Relaxed structures: In(101) on ZrO2(101) (tetragonal zirconia structure)

The metal film is strained to fit the substrate, and the learned potential PET-MAD placed it. DFT then relaxed the substrate's upper half and the film's two nearest planes, with the rest of the film rigid.

The strained film alone (48 In atoms), relaxed in r2SCAN+rVV10:
48
Lattice="-6.3211 0 0 0 -17.9674 0 0 0 29.6373" pbc="T T F"
In -5.744 -12.693 15.704
In -2.545 -0.474 15.668
In -0.993 -15.601 15.751
In -2.583 -12.704 15.774
In -4.242 -9.769 15.849
In -1.083 -9.727 15.75
In -2.723 -6.782 15.788
In -5.69 -3.62 15.831
In -2.529 -3.564 15.782
In -5.711 -0.524 15.779
In -4.165 -15.625 15.879
In -5.875 -6.806 15.859
In -1.235 -14.035 18.429
In -5.944 -11.038 18.416
In -2.763 -11.024 18.427
In -1.169 -8.056 18.433
In -4.28 -2.073 18.365
In -1.134 -2.053 18.363
In -5.992 -16.98 18.455
In -2.822 -17.038 18.463
In -4.4 -13.972 18.47
In -4.314 -8.023 18.455
In -5.956 -5.087 18.503
In -2.788 -5.073 18.485
In -5.954 -15.046 21.021
In -2.794 -15.046 21.021
In -4.374 -12.051 21.021
In -1.214 -12.051 21.021
In -5.954 -9.057 21.021
In -2.794 -9.057 21.021
In -4.374 -6.062 21.021
In -1.214 -6.062 21.021
In -5.954 -3.067 21.021
In -2.794 -3.067 21.021
In -4.374 -0.073 21.021
In -1.214 -0.073 21.021
In -4.374 -16.238 23.72
In -1.214 -16.238 23.72
In -5.954 -13.243 23.72
In -2.794 -13.243 23.72
In -4.374 -10.249 23.72
In -1.214 -10.249 23.72
In -5.954 -7.254 23.72
In -2.794 -7.254 23.72
In -4.374 -4.26 23.72
In -1.214 -4.26 23.72
In -5.954 -1.265 23.72
In -2.794 -1.265 23.72

The substrate's slab alone (60 O and 30 Zr atoms), relaxed in r2SCAN+rVV10:
90
Lattice="-6.3211 0 0 0 -17.9674 0 0 0 29.6373" pbc="T T F"
O -1.021 -15.983 5.5
O -1.021 -12.389 5.5
O -1.021 -8.796 5.5
O -1.021 -5.202 5.5
O -1.021 -1.609 5.5
O -4.515 -17.923 5.751
O -4.515 -14.33 5.751
O -4.515 -10.736 5.751
O -4.515 -7.143 5.751
O -4.515 -3.549 5.751
Zr -5.489 -16.095 6.36
Zr -5.489 -12.501 6.36
Zr -5.489 -8.908 6.36
Zr -5.489 -5.314 6.36
Zr -5.489 -1.721 6.36
Zr -2.247 -14.448 6.455
Zr -2.247 -10.854 6.455
Zr -2.247 -7.261 6.455
Zr -2.247 -3.667 6.455
Zr -2.247 -0.074 6.455
O -3.082 -16.177 7.049
O -3.082 -12.584 7.049
O -3.082 -8.99 7.049
O -3.082 -5.397 7.049
O -3.082 -1.803 7.049
O -0.366 -17.858 7.276
O -0.366 -14.265 7.276
O -0.366 -10.671 7.276
O -0.366 -7.078 7.276
O -0.366 -3.484 7.276
O -5.256 -16.073 8.438
O -5.256 -12.48 8.438
O -5.256 -8.886 8.438
O -5.256 -5.293 8.438
O -5.256 -1.7 8.438
O -2.499 -14.374 8.737
O -2.499 -10.78 8.737
O -2.499 -7.187 8.737
O -2.499 -3.594 8.737
O -2.499 0 8.737
Zr -3.353 -16.171 9.327
Zr -0.193 -14.374 9.327
Zr -3.353 -12.577 9.327
Zr -0.193 -10.78 9.327
Zr -3.353 -8.984 9.327
Zr -0.193 -7.187 9.327
Zr -3.353 -5.39 9.327
Zr -0.193 -3.594 9.327
Zr -3.353 -1.797 9.327
Zr -0.193 0 9.327
O -1.084 -16.167 9.935
O -1.084 -12.574 9.935
O -1.084 -8.98 9.935
O -1.084 -5.387 9.935
O -1.084 -1.793 9.935
O -4.619 -17.87 10.213
O -4.619 -14.276 10.213
O -4.619 -10.683 10.213
O -4.619 -7.089 10.213
O -4.619 -3.496 10.213
O -3.198 -16.064 11.379
O -3.198 -12.471 11.379
O -3.198 -8.877 11.379
O -3.198 -5.284 11.379
O -3.198 -1.69 11.379
O -0.461 -14.375 11.605
O -0.461 -10.781 11.605
O -0.461 -7.188 11.605
O -0.461 -3.594 11.605
O -0.461 -0.001 11.605
Zr -1.315 -16.23 12.194
Zr -1.315 -12.637 12.194
Zr -1.315 -9.043 12.194
Zr -1.315 -5.45 12.194
Zr -1.315 -1.856 12.194
Zr -4.395 -17.902 12.296
Zr -4.395 -14.309 12.296
Zr -4.395 -10.715 12.296
Zr -4.395 -7.122 12.296
Zr -4.395 -3.528 12.296
O -5.363 -16.13 12.909
O -5.363 -12.537 12.909
O -5.363 -8.943 12.909
O -5.363 -5.35 12.909
O -5.363 -1.756 12.909
O -2.532 -17.8 13.143
O -2.532 -14.207 13.143
O -2.532 -10.613 13.143
O -2.532 -7.02 13.143
O -2.532 -3.426 13.143

The strained film alone (48 In atoms), relaxed in r2SCAN+rVV10:
48
Lattice="-6.3211 0 0 0 -17.9674 0 0 0 29.6373" pbc="T T F"
In -4.24 -15.774 15.602
In -1.08 -15.774 15.602
In -5.821 -12.78 15.602
In -2.66 -12.78 15.602
In -4.24 -9.785 15.602
In -1.08 -9.785 15.602
In -5.821 -6.791 15.602
In -2.66 -6.791 15.602
In -4.24 -3.796 15.602
In -1.08 -3.796 15.602
In -5.821 -0.801 15.602
In -2.66 -0.801 15.602
In -5.819 -17.13 18.263
In -2.659 -17.13 18.263
In -4.239 -14.135 18.263
In -1.079 -14.135 18.263
In -5.819 -11.141 18.263
In -2.659 -11.141 18.263
In -4.239 -8.146 18.263
In -1.079 -8.146 18.263
In -5.819 -5.151 18.263
In -2.659 -5.151 18.263
In -4.239 -2.157 18.263
In -1.079 -2.157 18.263
In -5.819 -15.205 20.844
In -2.659 -15.205 20.844
In -4.239 -12.21 20.844
In -1.079 -12.21 20.844
In -5.819 -9.216 20.844
In -2.659 -9.216 20.844
In -4.239 -6.221 20.844
In -1.079 -6.221 20.844
In -5.819 -3.227 20.844
In -2.659 -3.227 20.844
In -4.239 -0.232 20.844
In -1.079 -0.232 20.844
In -4.239 -16.397 23.543
In -1.079 -16.397 23.543
In -5.819 -13.402 23.543
In -2.659 -13.402 23.543
In -4.239 -10.408 23.543
In -1.079 -10.408 23.543
In -5.819 -7.413 23.543
In -2.659 -7.413 23.543
In -4.239 -4.419 23.543
In -1.079 -4.419 23.543
In -5.819 -1.424 23.543
In -2.659 -1.424 23.543
